Relaxed structures from a DFT study of Pd on Te's site in free-standing monolayer 2H-MoTe2

They can include metastable forms and reference structures, such as a clean host or a free molecule. Learned potentials proposed many of the starting structures, and made any amorphous part.

A slab (Mo36PdTe71, charge +2), relaxed in r2SCAN+rVV10:
108
Lattice="21.2375 0 0 -10.6187 18.3922 0 0 0 20" pbc="T T F"
Te -1.783 5.114 8.142
Te -8.852 17.357 8.142
Te -0.003 2.043 8.162
Te 7.082 2.049 8.232
Te 3.542 2.06 8.154
Te 14.157 2.052 8.238
Te 17.696 2.055 8.155
Te 1.785 5.104 8.155
Te 5.302 5.105 8.248
Te 15.929 5.104 8.241
Te -3.545 8.171 8.236
Te -0.001 8.164 8.236
Te 3.546 8.175 8.232
Te -5.316 11.236 8.244
Te -1.773 11.242 8.24
Te 1.775 11.238 8.243
Te -7.085 14.303 8.236
Te -3.539 14.302 8.24
Te -0.002 14.305 8.243
Te 3.542 14.308 8.243
Te 7.085 14.3 8.238
Te 10.614 14.309 8.241
Te -5.319 17.375 8.236
Te -1.769 17.376 8.242
Te 1.773 17.372 8.243
Te 5.315 17.374 8.239
Te 8.858 17.364 8.156
Te 10.615 2.045 8.25
Te 8.849 5.112 8.253
Te 12.386 5.108 8.253
Te 7.081 8.173 8.253
Te 10.613 8.171 8.252
Te 14.153 8.176 8.252
Te 5.308 11.236 8.25
Te 8.846 11.239 8.253
Te 12.387 11.235 8.252
Mo 1.775 3.068 9.93
Mo 19.449 3.094 9.926
Mo -10.603 18.364 9.927
Mo 3.475 0.035 9.982
Mo 7.07 0.012 10.03
Mo 10.625 -0.001 10.044
Mo 14.166 0.016 10.035
Mo 17.751 0.031 9.991
Mo 5.282 3.035 10.018
Mo 15.967 3.042 10.02
Mo 8.84 3.068 10.047
Mo 12.39 3.06 10.047
Mo -3.508 6.106 10.017
Mo -0.003 6.058 9.982
Mo 3.499 6.124 10.018
Mo 7.073 6.127 10.046
Mo 14.164 6.13 10.045
Mo -5.305 9.192 10.044
Mo -1.777 9.192 10.03
Mo 1.776 9.182 10.03
Mo 5.307 9.188 10.047
Mo -7.081 12.268 10.044
Mo -3.549 12.256 10.041
Mo 0.003 12.257 10.04
Mo 3.541 12.267 10.045
Mo 7.075 12.266 10.047
Mo 10.62 12.267 10.045
Mo -5.317 15.324 10.029
Mo -1.773 15.332 10.039
Mo 1.769 15.327 10.042
Mo 5.327 15.327 10.035
Mo -8.855 15.367 10.016
Mo 8.847 15.372 10.021
Mo 10.622 6.132 10.054
Mo 8.851 9.198 10.054
Mo 12.377 9.19 10.053
Pd -0.036 2.025 11.597
Te 3.443 2.045 11.796
Te 7.05 2.044 11.834
Te 10.614 2.041 11.844
Te 17.798 2.048 11.8
Te 14.188 2.05 11.833
Te -1.725 5.037 11.803
Te 1.723 5.025 11.796
Te 5.277 5.09 11.813
Te 8.841 5.107 11.848
Te 12.396 5.104 11.847
Te 15.953 5.093 11.818
Te -3.526 8.145 11.827
Te -0.003 8.12 11.794
Te 3.525 8.15 11.835
Te 7.073 8.168 11.848
Te 14.162 8.172 11.845
Te -5.313 11.238 11.844
Te -1.771 11.231 11.834
Te 1.77 11.225 11.834
Te 5.304 11.238 11.844
Te 8.848 11.249 11.847
Te 12.388 11.245 11.845
Te -7.098 14.332 11.827
Te -3.549 14.309 11.834
Te -0.004 14.304 11.837
Te 3.549 14.315 11.838
Te 7.099 14.328 11.834
Te 10.617 14.335 11.819
Te -8.89 17.446 11.803
Te -5.359 17.396 11.793
Te -1.782 17.379 11.834
Te 1.782 17.374 11.838
Te 5.352 17.395 11.803
Te 8.903 17.455 11.8
Te 10.614 8.172 11.858

A slab (Mo36PdTe71, charge +2, net moment 2 μB), relaxed in r2SCAN+rVV10:
108
Lattice="21.2375 0 0 -10.6187 18.3922 0 0 0 20" pbc="T T F"
Te 3.546 2.055 8.145
Te 17.693 2.055 8.145
Te -1.781 5.11 8.144
Te 1.783 5.11 8.145
Te -8.854 17.361 8.144
Te 8.856 17.361 8.145
Te 0.001 2.045 8.174
Te 10.62 2.048 8.243
Te 7.082 2.051 8.232
Te 14.157 2.051 8.233
Te 5.305 5.107 8.242
Te 8.853 5.112 8.249
Te 12.387 5.112 8.249
Te 15.934 5.107 8.241
Te -3.545 8.174 8.233
Te 0.001 8.165 8.237
Te 3.547 8.174 8.232
Te 7.083 8.177 8.249
Te 10.62 8.175 8.245
Te 14.156 8.177 8.249
Te -5.311 11.239 8.243
Te -1.771 11.24 8.239
Te 1.773 11.24 8.239
Te 5.313 11.239 8.243
Te 8.851 11.237 8.249
Te 12.389 11.237 8.249
Te -7.083 14.301 8.233
Te -3.54 14.304 8.239
Te 0.001 14.306 8.238
Te 3.542 14.304 8.239
Te 7.085 14.301 8.233
Te 10.62 14.312 8.241
Te -5.317 17.376 8.237
Te -1.768 17.374 8.239
Te 1.77 17.374 8.239
Te 5.319 17.376 8.236
Mo 1.803 3.085 9.927
Mo 19.437 3.086 9.927
Mo 10.621 18.355 9.927
Mo 3.476 0.038 9.983
Mo 7.075 0.014 10.029
Mo 10.62 0.006 10.04
Mo 14.165 0.014 10.029
Mo 17.763 0.038 9.983
Mo 5.273 3.04 10.016
Mo 15.967 3.041 10.016
Mo 8.847 3.065 10.042
Mo 12.393 3.065 10.042
Mo -3.497 6.112 10.015
Mo 0.001 6.057 9.983
Mo 3.499 6.113 10.016
Mo 7.076 6.129 10.041
Mo 10.62 6.14 10.05
Mo 14.164 6.129 10.041
Mo -5.306 9.195 10.042
Mo -1.777 9.187 10.028
Mo 1.78 9.186 10.029
Mo 5.307 9.195 10.042
Mo 8.857 9.193 10.049
Mo 12.382 9.193 10.049
Mo -7.078 12.266 10.042
Mo -3.542 12.26 10.04
Mo 0.001 12.261 10.037
Mo 3.545 12.26 10.04
Mo 7.08 12.266 10.042
Mo 10.62 12.268 10.041
Mo -5.322 15.326 10.028
Mo -1.77 15.328 10.037
Mo 1.772 15.328 10.037
Mo 5.324 15.326 10.028
Mo -8.845 15.374 10.015
Mo 8.847 15.373 10.015
Pd 0 2.043 11.568
Te 3.451 2.045 11.802
Te 7.051 2.049 11.828
Te 10.62 2.044 11.842
Te 14.188 2.049 11.828
Te 17.789 2.045 11.802
Te -1.724 5.032 11.803
Te 1.726 5.032 11.803
Te 5.283 5.094 11.811
Te 8.845 5.108 11.843
Te 12.395 5.108 11.842
Te 15.957 5.094 11.811
Te -3.528 8.148 11.827
Te 0.001 8.123 11.792
Te 3.53 8.149 11.828
Te 7.076 8.172 11.842
Te 14.164 8.172 11.842
Te -5.308 11.241 11.842
Te -1.768 11.229 11.832
Te 1.77 11.229 11.832
Te 5.31 11.241 11.842
Te 8.851 11.247 11.842
Te 12.389 11.246 11.842
Te -7.096 14.329 11.827
Te -3.548 14.312 11.832
Te 0.001 14.306 11.836
Te 3.55 14.312 11.832
Te 7.098 14.329 11.827
Te 10.62 14.338 11.811
Te -8.893 17.449 11.803
Te -5.354 17.398 11.792
Te -1.779 17.377 11.832
Te 1.781 17.377 11.832
Te 5.356 17.398 11.793
Te 8.896 17.449 11.802
Te 10.62 8.175 11.856

A slab (Mo36PdTe71, charge +1, net moment 1 μB), relaxed in r2SCAN+rVV10:
108
Lattice="21.2375 0 0 -10.6187 18.3922 0 0 0 20" pbc="T T F"
Te 0.001 2.044 8.148
Te -1.784 5.111 8.148
Te -8.853 17.36 8.148
Te 3.544 2.062 8.156
Te 7.084 2.051 8.235
Te 14.157 2.052 8.235
Te 17.698 2.061 8.157
Te 1.788 5.109 8.151
Te 5.309 5.107 8.249
Te 15.931 5.107 8.248
Te -3.543 8.175 8.234
Te 0.002 8.167 8.237
Te 3.547 8.176 8.234
Te -1.771 11.243 8.241
Te 1.775 11.242 8.241
Te -7.082 14.302 8.236
Te -3.538 14.306 8.241
Te 0.001 14.306 8.248
Te 3.542 14.307 8.242
Te 7.086 14.302 8.236
Te 10.62 14.308 8.244
Te -5.314 17.376 8.238
Te -1.768 17.376 8.243
Te 1.773 17.375 8.243
Te 5.317 17.375 8.238
Te 8.858 17.361 8.151
Te 10.62 2.047 8.257
Te 8.851 5.112 8.255
Te 12.39 5.111 8.255
Te 7.084 8.175 8.254
Te 10.62 8.172 8.261
Te 14.156 8.176 8.253
Te -5.311 11.237 8.254
Te 5.313 11.237 8.254
Te 8.85 11.238 8.254
Te 12.39 11.238 8.254
Mo -1.766 3.078 9.922
Mo 1.769 3.073 9.922
Mo 10.624 18.379 9.92
Mo 3.481 0.035 9.981
Mo 7.075 0.016 10.031
Mo 14.167 0.017 10.032
Mo 17.757 0.034 9.982
Mo 5.283 3.038 10.018
Mo 15.959 3.039 10.019
Mo 8.841 3.068 10.048
Mo 12.399 3.067 10.048
Mo -3.503 6.118 10.016
Mo 0.001 6.06 9.978
Mo 3.505 6.121 10.017
Mo 7.078 6.132 10.047
Mo 14.163 6.133 10.047
Mo -5.304 9.186 10.046
Mo -1.776 9.191 10.029
Mo 1.779 9.19 10.029
Mo 5.308 9.186 10.047
Mo -7.081 12.271 10.046
Mo -3.54 12.265 10.042
Mo 0.002 12.255 10.039
Mo 3.542 12.266 10.043
Mo 7.083 12.271 10.047
Mo 10.621 12.265 10.046
Mo -5.319 15.324 10.03
Mo -1.773 15.334 10.04
Mo 1.776 15.333 10.04
Mo 5.324 15.325 10.031
Mo -8.848 15.368 10.016
Mo 8.85 15.368 10.017
Mo 0.002 18.389 10.044
Mo 10.621 6.127 10.056
Mo 8.851 9.199 10.055
Mo 12.388 9.198 10.055
Pd -0.005 2.023 11.612
Te 3.438 2.048 11.789
Te 7.051 2.047 11.833
Te 10.62 2.042 11.839
Te 14.19 2.048 11.834
Te 17.803 2.049 11.789
Te -1.721 5.03 11.792
Te 1.724 5.028 11.79
Te 5.281 5.093 11.811
Te 8.842 5.107 11.849
Te 12.399 5.106 11.848
Te 15.959 5.093 11.812
Te -3.522 8.149 11.829
Te 0.001 8.12 11.788
Te 3.526 8.15 11.83
Te 7.075 8.171 11.848
Te 14.166 8.172 11.848
Te -5.307 11.24 11.838
Te -1.768 11.23 11.833
Te 1.771 11.229 11.833
Te 5.309 11.239 11.839
Te 8.85 11.249 11.847
Te 12.391 11.249 11.847
Te -7.096 14.333 11.828
Te -3.547 14.314 11.834
Te 0.001 14.305 11.831
Te 3.551 14.315 11.835
Te 7.1 14.332 11.83
Te 10.62 14.337 11.815
Te -5.355 17.398 11.792
Te -1.781 17.378 11.835
Te 1.785 17.377 11.835
Te 5.357 17.398 11.794
Te -8.895 17.454 11.792
Te 8.901 17.456 11.792
Te 10.62 8.173 11.852

A slab (Mo36PdTe71, charge +1, net moment 3 μB), relaxed in r2SCAN+rVV10:
108
Lattice="21.2375 0 0 -10.6187 18.3922 0 0 0 20" pbc="T T F"
Te -1.787 5.175 8.121
Te -8.802 17.324 8.123
Te -0.023 2.03 8.222
Te 3.53 2.048 8.196
Te 17.682 2.034 8.215
Te 1.768 5.099 8.196
Te 5.29 17.36 8.242
Te 8.831 17.36 8.213
Te 10.615 2.05 8.275
Te 7.074 2.052 8.271
Te 14.155 2.052 8.271
Te 5.298 5.103 8.274
Te 8.845 5.111 8.283
Te 12.383 5.113 8.282
Te 15.93 5.121 8.255
Te -3.55 8.193 8.258
Te 0.006 8.182 8.263
Te 3.544 8.166 8.271
Te 7.078 8.171 8.283
Te 10.616 8.173 8.277
Te 14.153 8.18 8.271
Te -5.305 11.243 8.266
Te -1.765 11.248 8.264
Te 1.775 11.245 8.269
Te 5.312 11.234 8.275
Te 8.849 11.233 8.282
Te 12.39 11.233 8.271
Te -7.069 14.288 8.258
Te -3.531 14.306 8.265
Te 0.006 14.309 8.271
Te 3.543 14.301 8.278
Te 7.083 14.298 8.271
Te 10.63 14.301 8.255
Te -5.301 17.373 8.264
Te -1.763 17.373 8.269
Te 1.768 17.377 8.278
Mo -1.818 3.231 9.938
Mo -10.505 18.268 9.938
Mo 3.488 0.011 10.014
Mo 1.781 3.073 9.979
Mo 15.949 3.08 10.043
Mo -3.5 6.127 10.032
Mo -0.017 6.083 10.013
Mo 8.871 15.337 10.043
Mo -8.834 15.363 10.033
Mo 7.057 18.378 10.03
Mo 7.083 0.008 10.06
Mo 10.614 0.01 10.072
Mo 14.176 0 10.063
Mo 5.263 3.046 10.053
Mo 8.843 3.065 10.075
Mo 12.387 3.065 10.073
Mo 3.499 6.101 10.053
Mo 7.065 6.123 10.076
Mo 10.614 6.139 10.079
Mo 14.168 6.137 10.064
Mo -5.314 9.203 10.064
Mo -1.774 9.196 10.052
Mo 1.778 9.197 10.059
Mo 5.305 9.192 10.075
Mo 8.853 9.188 10.079
Mo 12.385 9.194 10.073
Mo -7.076 12.255 10.064
Mo -3.535 12.265 10.064
Mo 0.003 12.264 10.066
Mo 3.545 12.253 10.072
Mo 7.077 12.26 10.073
Mo 10.628 12.268 10.064
Mo -5.313 15.324 10.052
Mo -1.767 15.329 10.066
Mo 1.773 15.329 10.071
Mo 5.317 15.342 10.063
Pd -0.13 1.969 11.457
Te 3.444 2.028 11.833
Te 17.782 2.059 11.796
Te 1.708 5.036 11.833
Te 15.959 5.116 11.839
Te 0.001 8.142 11.822
Te -3.534 8.163 11.843
Te -7.087 14.316 11.844
Te 10.639 14.329 11.839
Te -5.338 17.388 11.822
Te 8.903 17.433 11.798
Te 7.047 2.046 11.856
Te 10.617 2.048 11.874
Te 14.188 2.054 11.851
Te -1.738 5.093 11.866
Te 5.276 5.091 11.853
Te 8.841 5.107 11.872
Te 12.397 5.112 11.865
Te 3.525 8.146 11.856
Te 7.073 8.169 11.872
Te 10.621 8.176 11.879
Te 14.163 8.176 11.865
Te -5.304 11.244 11.863
Te -1.767 11.233 11.858
Te 1.769 11.234 11.864
Te 5.311 11.237 11.873
Te 8.855 11.246 11.865
Te 12.391 11.243 11.865
Te -3.544 14.311 11.858
Te 0.002 14.307 11.865
Te 3.551 14.307 11.861
Te 7.102 14.325 11.851
Te -8.849 17.408 11.865
Te -1.775 17.374 11.864
Te 1.777 17.38 11.861
Te 5.321 17.377 11.864

A slab (Mo36PdTe71), relaxed in r2SCAN+rVV10:
108
Lattice="21.2375 0 0 -10.6187 18.3922 0 0 0 20" pbc="T T F"
Te 0 2.043 8.142
Te 7.083 2.049 8.244
Te 14.155 2.049 8.244
Te 3.544 2.059 8.163
Te 17.693 2.059 8.163
Te -1.786 5.105 8.163
Te 1.786 5.105 8.163
Te -3.545 8.175 8.244
Te 0.001 8.167 8.249
Te 3.546 8.175 8.244
Te -7.081 14.301 8.245
Te 7.082 14.301 8.245
Te -8.859 17.359 8.162
Te -5.315 17.375 8.25
Te 5.315 17.374 8.249
Te 8.86 17.359 8.162
Te 10.619 2.048 8.271
Te 5.308 5.109 8.26
Te 8.85 5.112 8.264
Te 12.387 5.112 8.265
Te 15.929 5.109 8.259
Te 7.082 8.175 8.264
Te 10.619 8.175 8.278
Te 14.157 8.175 8.264
Te -5.311 11.239 8.271
Te -1.771 11.239 8.252
Te 1.772 11.239 8.251
Te 5.313 11.239 8.271
Te 8.851 11.239 8.265
Te 12.389 11.239 8.265
Te -3.54 14.304 8.252
Te 0.001 14.305 8.264
Te 3.541 14.304 8.251
Te 10.62 14.307 8.26
Te -1.769 17.373 8.252
Te 1.769 17.373 8.252
Mo 0 0.008 9.925
Mo -1.762 3.061 9.926
Mo 1.762 3.061 9.925
Mo 3.479 0.036 9.987
Mo 7.079 0.013 10.039
Mo 14.16 0.013 10.039
Mo 17.758 0.035 9.987
Mo 5.282 3.04 10.025
Mo 15.955 3.041 10.025
Mo -3.504 6.119 10.025
Mo 0 6.061 9.987
Mo 3.503 6.12 10.025
Mo -1.779 9.189 10.039
Mo 1.781 9.189 10.039
Mo 0.001 12.25 10.05
Mo -5.32 15.322 10.04
Mo -1.779 15.333 10.05
Mo 1.78 15.333 10.05
Mo 5.321 15.322 10.039
Mo -8.84 15.364 10.026
Mo 8.841 15.364 10.026
Mo 8.835 3.069 10.057
Mo 12.402 3.069 10.057
Mo 7.08 6.132 10.056
Mo 10.619 6.125 10.066
Mo 14.158 6.132 10.056
Mo 5.306 9.183 10.057
Mo 8.844 9.201 10.066
Mo 12.395 9.2 10.066
Mo 15.933 9.183 10.057
Mo -7.088 12.273 10.057
Mo -3.532 12.265 10.053
Mo 3.534 12.265 10.053
Mo 7.089 12.273 10.057
Mo 10.62 12.262 10.056
Mo 0 18.386 10.053
Pd 0.001 2.042 11.635
Te 3.438 2.046 11.792
Te 7.048 2.045 11.84
Te 10.619 2.043 11.842
Te 14.19 2.045 11.84
Te 17.8 2.046 11.792
Te -1.721 5.019 11.792
Te 1.72 5.019 11.792
Te 5.28 5.093 11.818
Te 15.957 5.093 11.818
Te -3.524 8.146 11.839
Te 0.001 8.118 11.795
Te 3.525 8.147 11.84
Te -5.307 11.241 11.842
Te -1.767 11.226 11.844
Te 1.769 11.226 11.844
Te 5.309 11.241 11.842
Te -7.095 14.333 11.84
Te -3.549 14.314 11.844
Te 0.001 14.305 11.835
Te 3.551 14.314 11.844
Te 7.096 14.333 11.84
Te 10.62 14.34 11.818
Te -5.357 17.399 11.795
Te -1.782 17.376 11.844
Te 1.782 17.376 11.844
Te 5.358 17.399 11.795
Te -8.902 17.459 11.792
Te 8.902 17.459 11.792
Te 8.841 5.106 11.858
Te 12.397 5.106 11.858
Te 7.072 8.17 11.858
Te 10.619 8.175 11.856
Te 14.167 8.17 11.858
Te 8.85 11.25 11.858
Te 12.389 11.25 11.858

A slab (Mo36PdTe71, net moment 2 μB), relaxed in r2SCAN+rVV10:
108
Lattice="21.2375 0 0 -10.6187 18.3922 0 0 0 20" pbc="T T F"
Te -1.789 5.176 8.12
Te -8.8 17.32 8.119
Te -0.026 2.029 8.214
Te 17.687 2.04 8.228
Te 3.527 2.052 8.209
Te 1.771 5.094 8.209
Te 8.841 17.364 8.229
Te 7.078 2.049 8.269
Te 10.613 2.049 8.291
Te 14.156 2.052 8.278
Te 5.295 5.101 8.294
Te 8.841 5.109 8.29
Te 12.383 5.111 8.288
Te 15.927 5.121 8.263
Te -3.547 8.193 8.263
Te 0.009 8.181 8.273
Te 3.543 8.171 8.269
Te 7.075 8.168 8.29
Te 10.612 8.171 8.291
Te 14.152 8.179 8.275
Te -5.304 11.243 8.276
Te 1.778 11.246 8.275
Te 5.312 11.233 8.291
Te 8.848 11.235 8.288
Te 12.389 11.232 8.275
Te -1.763 11.25 8.266
Te -7.066 14.29 8.263
Te -3.527 14.306 8.266
Te 0.009 14.31 8.283
Te 3.547 14.305 8.284
Te 7.085 14.3 8.278
Te 10.628 14.299 8.263
Te -5.299 17.375 8.273
Te -1.76 17.374 8.275
Te 1.773 17.377 8.284
Te 5.294 17.362 8.254
Mo -1.799 3.236 9.941
Mo -10.483 18.283 9.941
Mo 3.48 0.006 10.014
Mo 1.752 3.055 9.979
Mo -3.503 6.126 10.035
Mo -0.025 6.075 10.014
Mo -8.835 15.361 10.035
Mo 7.06 18.382 10.039
Mo 7.09 0.014 10.063
Mo 10.621 0.002 10.079
Mo 14.176 0.004 10.071
Mo 5.278 3.027 10.058
Mo 8.833 3.067 10.082
Mo 12.391 3.066 10.08
Mo 15.945 3.08 10.051
Mo 3.491 6.123 10.058
Mo 7.072 6.127 10.083
Mo 10.614 6.128 10.086
Mo 14.165 6.139 10.07
Mo -1.775 9.205 10.055
Mo 1.787 9.199 10.063
Mo 5.302 9.182 10.082
Mo 8.844 9.194 10.086
Mo 12.387 9.196 10.078
Mo 15.924 9.197 10.068
Mo -3.529 12.268 10.067
Mo 0.005 12.26 10.071
Mo 3.542 12.263 10.079
Mo 7.081 12.264 10.08
Mo 10.629 12.264 10.07
Mo 14.157 12.258 10.068
Mo -5.304 15.318 10.055
Mo -1.769 15.332 10.071
Mo 1.78 15.333 10.077
Mo 5.321 15.341 10.071
Mo 8.871 15.335 10.051
Pd -0.173 1.945 11.49
Te 3.436 2.027 11.825
Te 17.792 2.068 11.797
Te 1.703 5.027 11.825
Te 5.27 5.086 11.845
Te 15.958 5.118 11.843
Te 0.002 8.138 11.816
Te -3.53 8.163 11.845
Te -7.084 14.319 11.844
Te 10.642 14.327 11.843
Te -5.339 17.39 11.816
Te 8.917 17.441 11.796
Te 7.05 2.041 11.869
Te 10.615 2.046 11.872
Te 14.189 2.055 11.86
Te -1.737 5.096 11.87
Te 8.838 5.106 11.881
Te 12.398 5.111 11.872
Te 3.522 8.15 11.869
Te 7.071 8.167 11.881
Te 10.618 8.174 11.877
Te 14.163 8.176 11.87
Te -5.303 11.244 11.86
Te -1.766 11.235 11.863
Te 1.77 11.234 11.868
Te 5.31 11.235 11.872
Te 8.856 11.247 11.872
Te 12.393 11.243 11.87
Te -3.541 14.311 11.863
Te 0.003 14.307 11.864
Te 3.553 14.311 11.869
Te 7.105 14.326 11.86
Te -8.843 17.405 11.87
Te -1.775 17.374 11.868
Te 1.781 17.379 11.869
Te 5.324 17.38 11.869

A slab (Mo36PdTe71), relaxed in HSE06:
108
Lattice="21.0747 0 0 -10.5374 18.2512 0 0 0 20" pbc="T T F"
Te 0 2.029 8.155
Te 3.513 2.046 8.174
Te 7.027 2.033 8.246
Te 14.047 2.033 8.247
Te 17.562 2.045 8.175
Te -1.771 5.061 8.175
Te 1.771 5.062 8.174
Te -3.518 8.111 8.248
Te 3.517 8.111 8.247
Te -7.028 14.191 8.246
Te 7.027 14.191 8.245
Te -8.796 17.229 8.173
Te 8.795 17.229 8.173
Te 10.537 2.031 8.273
Te 5.268 5.069 8.263
Te 8.783 5.072 8.264
Te 12.293 5.072 8.265
Te 15.808 5.069 8.264
Te -0.001 8.103 8.255
Te 7.027 8.112 8.264
Te 10.537 8.112 8.278
Te 14.047 8.111 8.265
Te -5.272 11.152 8.274
Te -1.759 11.153 8.254
Te 1.758 11.153 8.253
Te 5.271 11.152 8.272
Te 8.782 11.152 8.264
Te 12.292 11.152 8.264
Te -3.514 14.194 8.253
Te -0.001 14.195 8.266
Te 3.513 14.194 8.252
Te 10.537 14.197 8.262
Te -5.275 17.241 8.254
Te -1.756 17.239 8.252
Te 1.755 17.239 8.253
Te 5.274 17.241 8.253
Mo -0.001 0.016 9.931
Mo -1.742 3.034 9.933
Mo 1.743 3.035 9.932
Mo 3.453 0.035 9.986
Mo 7.026 0.013 10.034
Mo 14.049 0.013 10.034
Mo 17.621 0.034 9.985
Mo 5.244 3.018 10.022
Mo 15.831 3.017 10.023
Mo 0 6.015 9.987
Mo -3.479 6.073 10.024
Mo 3.479 6.074 10.023
Mo 7.028 6.086 10.05
Mo -1.768 9.119 10.035
Mo 1.767 9.12 10.035
Mo -3.506 12.171 10.047
Mo 0 12.155 10.044
Mo 3.505 12.171 10.047
Mo 7.036 12.178 10.05
Mo 10.537 12.165 10.049
Mo -8.773 15.244 10.022
Mo -5.28 15.202 10.034
Mo -1.767 15.215 10.044
Mo 1.766 15.215 10.044
Mo 5.279 15.202 10.034
Mo 8.772 15.244 10.021
Mo 0 18.243 10.047
Mo 8.767 3.046 10.051
Mo 12.308 3.046 10.051
Mo 10.537 6.076 10.058
Mo 14.047 6.085 10.051
Mo 5.265 9.111 10.051
Mo 8.775 9.13 10.058
Mo 12.3 9.129 10.058
Mo 15.809 9.111 10.052
Mo 14.038 12.178 10.051
Pd 0.002 2.024 11.705
Te 3.417 2.03 11.784
Te 6.996 2.028 11.828
Te 10.537 2.027 11.828
Te 14.079 2.028 11.829
Te 17.659 2.029 11.784
Te -1.709 4.985 11.785
Te 1.71 4.985 11.785
Te 5.244 5.055 11.807
Te 8.774 5.067 11.844
Te 12.301 5.066 11.845
Te 15.831 5.054 11.808
Te -3.499 8.086 11.829
Te 0 8.059 11.785
Te 3.498 8.086 11.829
Te 7.018 8.107 11.844
Te 10.537 8.112 11.84
Te 14.056 8.107 11.845
Te -1.755 11.141 11.832
Te 1.755 11.141 11.831
Te -5.269 11.154 11.828
Te 5.268 11.154 11.827
Te 8.782 11.162 11.844
Te 12.292 11.162 11.844
Te -7.041 14.221 11.828
Te -3.523 14.203 11.831
Te 0 14.195 11.822
Te 3.522 14.203 11.831
Te 7.04 14.221 11.827
Te 10.537 14.226 11.806
Te -1.768 17.242 11.831
Te 1.767 17.242 11.831
Te -8.831 17.321 11.783
Te -5.314 17.264 11.783
Te 5.314 17.263 11.784
Te 8.83 17.32 11.783

A slab (Mo36PdTe71, charge -1, net moment 1 μB), relaxed in r2SCAN+rVV10:
108
Lattice="21.2375 0 0 -10.6187 18.3922 0 0 0 20" pbc="T T F"
Te 3.595 2.034 8.134
Te 17.642 2.034 8.134
Te 7.103 2.036 8.241
Te 14.134 2.036 8.241
Te 0 2.082 8.194
Te -1.781 5.121 8.187
Te 1.78 5.121 8.187
Te -8.861 17.375 8.184
Te 8.86 17.375 8.184
Te 10.618 2.039 8.271
Te 5.31 5.103 8.266
Te 8.853 5.109 8.265
Te 12.384 5.109 8.265
Te 15.926 5.103 8.266
Te -3.545 8.178 8.255
Te 0 8.182 8.252
Te 3.544 8.178 8.255
Te 7.081 8.176 8.274
Te 10.618 8.179 8.287
Te 14.156 8.176 8.274
Te -5.314 11.242 8.283
Te -1.772 11.241 8.262
Te 1.771 11.241 8.262
Te 5.313 11.242 8.283
Te 8.851 11.245 8.277
Te 12.386 11.245 8.277
Te -7.082 14.306 8.255
Te -3.538 14.299 8.258
Te 0 14.299 8.271
Te 3.537 14.299 8.258
Te 7.081 14.306 8.256
Te 10.618 14.321 8.278
Te -5.306 17.365 8.259
Te -1.764 17.361 8.253
Te 1.763 17.361 8.253
Te 5.305 17.364 8.259
Mo 1.884 3.041 9.921
Mo 19.353 3.041 9.921
Mo -0.001 0.019 9.953
Mo 3.502 0.035 9.997
Mo 7.095 0.005 10.041
Mo 14.142 0.005 10.041
Mo 17.735 0.035 9.997
Mo 5.306 3.014 10.021
Mo 15.931 3.014 10.021
Mo -3.516 6.127 10.032
Mo 0 6.113 10.009
Mo 3.515 6.127 10.031
Mo -1.776 9.197 10.05
Mo 1.775 9.197 10.05
Mo -5.311 15.314 10.048
Mo 5.31 15.314 10.048
Mo -8.834 15.373 10.039
Mo 8.833 15.373 10.04
Mo 8.844 3.064 10.057
Mo 12.393 3.064 10.057
Mo 7.087 6.127 10.058
Mo 10.618 6.123 10.068
Mo 14.15 6.127 10.058
Mo -5.306 9.187 10.066
Mo 5.305 9.187 10.065
Mo 8.843 9.204 10.073
Mo 12.394 9.204 10.074
Mo -7.09 12.278 10.067
Mo -3.532 12.268 10.063
Mo 0 12.252 10.06
Mo 3.531 12.267 10.063
Mo 7.089 12.278 10.067
Mo 10.618 12.268 10.068
Mo -1.777 15.327 10.056
Mo 1.776 15.327 10.056
Mo 0 18.377 10.055
Pd 0 2.138 11.531
Te 3.491 2.032 11.825
Te 7.065 2.037 11.842
Te 10.618 2.036 11.843
Te 14.172 2.037 11.842
Te 17.746 2.032 11.825
Te -1.734 5.013 11.785
Te 1.734 5.013 11.785
Te 5.285 5.078 11.81
Te 15.952 5.078 11.811
Te -3.526 8.147 11.847
Te 0 8.141 11.82
Te 3.525 8.147 11.847
Te 0 14.303 11.845
Te 10.618 14.353 11.827
Te -5.342 17.391 11.799
Te -1.776 17.369 11.849
Te 1.776 17.369 11.849
Te 5.341 17.391 11.799
Te -8.891 17.471 11.806
Te 8.89 17.471 11.807
Te 8.843 5.101 11.859
Te 12.394 5.101 11.859
Te 7.071 8.165 11.86
Te 10.618 8.174 11.859
Te 14.165 8.165 11.86
Te -5.309 11.242 11.85
Te -1.769 11.229 11.854
Te 1.768 11.229 11.854
Te 5.309 11.242 11.85
Te 8.85 11.253 11.866
Te 12.387 11.253 11.866
Te -7.092 14.337 11.85
Te -3.545 14.311 11.854
Te 3.544 14.311 11.854
Te 7.091 14.337 11.85
